Relaxed crystal structures

CsLaNb2O7 (P4/mmm), relaxed in r2SCAN:
{"group": "P4/mmm", "cell": {"a": 3.903, "c": 11.355}, "sites": [["Cs", "1a", 0, 0, 0], ["La", "1b", 0, 0, 0.5], ["Nb", "2h", 0.5, 0.5, 0.3004], ["O", "1d", 0.5, 0.5, 0.5], ["O", "2h", 0.5, 0.5, 0.1442], ["O", "4i", 0, 0.5, 0.3374]]}

LaAgNb2O7 (I-4m2), relaxed in r2SCAN:
{"group": "I-4m2", "cell": {"a": 3.89, "c": 21.435}, "sites": [["Ag", "2c", 0, 0.5, 0.25], ["La", "2b", 0, 0, 0.5], ["Nb", "4e", 0, 0, 0.1058], ["O", "2a", 0, 0, 0], ["O", "4e", 0, 0, 0.1891], ["O", "4f", 0, 0.5, 0.0866], ["O", "4f", 0, 0.5, 0.9147]]}

LaCuNb2O7 (P4/mmm), relaxed in r2SCAN:
{"group": "P4/mmm", "cell": {"a": 3.898, "c": 11.595}, "sites": [["La", "1a", 0, 0, 0], ["Cu", "1d", 0.5, 0.5, 0.5], ["Nb", "2h", 0.5, 0.5, 0.193], ["O", "1c", 0.5, 0.5, 0], ["O", "2h", 0.5, 0.5, 0.347], ["O", "4i", 0, 0.5, 0.1569]]}

AcCuNb2O7 (P4/mmm), relaxed in r2SCAN:
{"group": "P4/mmm", "cell": {"a": 3.92, "c": 11.721}, "sites": [["Ac", "1a", 0, 0, 0], ["Cu", "1d", 0.5, 0.5, 0.5], ["Nb", "2h", 0.5, 0.5, 0.1966], ["O", "1c", 0.5, 0.5, 0], ["O", "2h", 0.5, 0.5, 0.3487], ["O", "4i", 0, 0.5, 0.1623]]}

CsBiNb2O7 (Amm2), relaxed in r2SCAN:
{"group": "Amm2", "cell": {"a": 11.397, "b": 5.491, "c": 5.621}, "sites": [["Cs", "2a", 0, 0, 0], ["Bi", "2b", 0.5, 0, 0.0824], ["Nb", "4c", 0.2962, 0, 0.4976], ["O", "2b", 0.5, 0, 0.4582], ["O", "4c", 0.1413, 0, 0.4935], ["O", "8f", 0.3318, 0.2372, 0.2165]]}

AcInNb2O7 (Amm2), relaxed in r2SCAN:
{"group": "Amm2", "cell": {"a": 3.916, "b": 3.917, "c": 22.373}, "sites": [["Ac", "2b", 0.5, 0, 0.5], ["In", "2b", 0.5, 0, 0.7407], ["Nb", "2a", 0, 0, 0.1048], ["Nb", "2a", 0, 0, 0.8959], ["O", "2a", 0, 0, -0.0012], ["O", "2a", 0, 0, 0.1837], ["O", "2a", 0, 0, 0.8159], ["O", "2b", 0.5, 0, 0.0857], ["O", "2b", 0.5, 0, 0.9131], ["O", "2a", 0, 0, 0.5858], ["O", "2a", 0, 0, 0.4138]]}

AcAuNb2O7 (P4/mmm), relaxed in r2SCAN:
{"group": "P4/mmm", "cell": {"a": 3.92, "c": 12.078}, "sites": [["Ac", "1a", 0, 0, 0], ["Au", "1d", 0.5, 0.5, 0.5], ["Nb", "2h", 0.5, 0.5, 0.1905], ["O", "1c", 0.5, 0.5, 0], ["O", "2h", 0.5, 0.5, 0.3376], ["O", "4i", 0, 0.5, 0.1571]]}

LiLaNb2O7 (I-4m2), relaxed in r2SCAN:
{"group": "I-4m2", "cell": {"a": 3.872, "c": 19.774}, "sites": [["Li", "2c", 0, 0.5, 0.25], ["La", "2b", 0, 0, 0.5], ["Nb", "4e", 0, 0, 0.1162], ["O", "2a", 0, 0, 0], ["O", "4e", 0, 0, 0.206], ["O", "4f", 0, 0.5, 0.0953], ["O", "4f", 0, 0.5, 0.9072]]}

AcCuNb2O7 (I-4m2), relaxed in r2SCAN:
{"group": "I-4m2", "cell": {"a": 3.887, "c": 19.624}, "sites": [["Cu", "2c", 0, 0.5, 0.25], ["Ac", "2b", 0, 0, 0.5], ["Nb", "4e", 0, 0, 0.1209], ["O", "2a", 0, 0, 0], ["O", "4e", 0, 0, 0.2128], ["O", "4f", 0, 0.5, 0.0969], ["O", "4f", 0, 0.5, 0.9003]]}

AcCuNb2O7 (Amm2), relaxed in r2SCAN:
{"group": "Amm2", "cell": {"a": 3.906, "b": 3.854, "c": 21.765}, "sites": [["Ac", "2b", 0.5, 0, 0.5], ["Cu", "2a", 0, 0, 0.2781], ["Nb", "2a", 0, 0, 0.1093], ["Nb", "2a", 0, 0, 0.8905], ["O", "2a", 0, 0, -0.0038], ["O", "2a", 0, 0, 0.19], ["O", "2a", 0, 0, 0.8059], ["O", "2b", 0.5, 0, 0.0877], ["O", "2b", 0.5, 0, 0.9068], ["O", "2a", 0, 0, 0.5871], ["O", "2a", 0, 0, 0.4124]]}

AcCuNb2O7 (P2/m), relaxed in r2SCAN:
{"group": "P2/m", "cell": {"a": 6.765, "b": 3.882, "c": 6.185, "beta": 87.72}, "sites": [["Ac", "1f", 0, 0.5, 0.5], ["Cu", "1g", 0.5, 0, 0.5], ["Nb", "2m", 0.2306, 0, 0.9155], ["O", "1d", 0.5, 0, 0], ["O", "2m", 0.2428, 0, 0.5881], ["O", "2m", 0.0814, 0, 0.1842], ["O", "2n", 0.2095, 0.5, 0.8823]]}
